Cubic KCaCoH6 from first principles

KCaCoH6 was derived from LiCaCoH6 (F-43m; itself a constructed crystal) by replacing Li by K.

r2SCAN: meta-GGA DFT (our DFT code), gave the structure
G0W0@HSE06: many-body GW (VASP), at the r2SCAN geometry
PBEsol: plane-wave DFT (VASP), relaxed for itself

Computing times, on virtual CPUs of a shared AMD EPYC server
Method | k-points | One run
r2SCAN (our DFT code) | 7×7×7 | 16 s on 1 CPU
PBEsol (VASP) | 7×7×7 | not given
M11-L (VASP) | 7×7×7 | not given
LAK (VASP) | 7×7×7 | not given
SCAN0 (VASP) | 4×4×4 | not given
HSE06 (our DFT code) | 4×4×4 | 24 s on 1 CPU
G0W0@HSE06 (VASP) | 4×4×4 | not given
evGW0@r2SCAN (VASP) | 4×4×4 | not given
RPA@r2SCAN (VASP) | n/a | not given
G0W0+BSE (VASP) | 7×7×7 | not given
One run is the wall time to compute the 9-atom cell from scratch, at fixed geometry with those k-points, plus any analysis of its bands, orbitals and charges, which differs between methods. The time of a method with +BSE in its name includes its semilocal bands and screening, but not the run whose gap it borrows. The RPA's time for a cell covers about twenty starts of its program, on the primitive cell and several k-meshes, which count as one run.

The G0W0@HSE06 gap is rough, as its basis and k-mesh aren't fully converged. The properties listed below are for a state with no moment on Co.

The crystal is cubic, F-43m (No. 216), with a = 7.310 Å. Its sites are H 24g (0.039, 1/4, 1/4); K 4a (0, 0, 0); Ca 4b (0, 0, 1/2); Co 4c (1/4, 1/4, 1/4). Co has 6 H at 1.54 Å.

Property | r2SCAN | G0W0@HSE06 | PBEsol
Band gap (eV) | 2.42 | 4.50 | 1.77
Formation energy (eV/atom) | −0.434 | n/a | −0.408
Volume per atom (Å³) | 10.85 | n/a | 10.63
Mean static permittivity | 9.5 | n/a | 10.3
Bulk modulus (GPa) | n/a | n/a | 41
Harmonic-mean electron mass (m_e) | 0.819 | n/a | 0.768

In r2SCAN the gap is direct; the valence edge is mainly Co d; the conduction edge is mainly Co d and H s. The self-consistent evGW0@r2SCAN in the program VASP gives a band gap of 3.99 eV. SCAN0 typically makes a semiconductor's gap 0.7 eV too wide. The hybrid SCAN0 in the program VASP disagrees on the band gap, giving 5.81 eV. Excitons were added by the Bethe-Salpeter equation (G0W0+BSE, in VASP), on r2SCAN bands moved rigidly to the gap of G0W0@HSE06. In tests, such excitons' binding energies lay 10 to 90% above those of published calculations. The ions are held still. In a polar crystal their screening weakens the real binding, at times severalfold if it is well under 1 eV. In G0W0+BSE, the lowest direct exciton's binding energy is 1.96 eV. The binding energy counts from the smallest direct gap, and that exciton is dark or weak.

At 0 K, r2SCAN finds no imaginary vibration at the zone centre. The RPA's numerical error is about 5 meV per atom in a crystal with a clear gap and 15 in one without, or at times three times that, so it doesn't resolve smaller differences. Its formation energies count from magnetic elements whose own energies can be 0.1 to 0.2 eV per atom off. In RPA@r2SCAN (VASP), at the r2SCAN geometry, this crystal's formation energy from the elements is −0.349 eV/atom.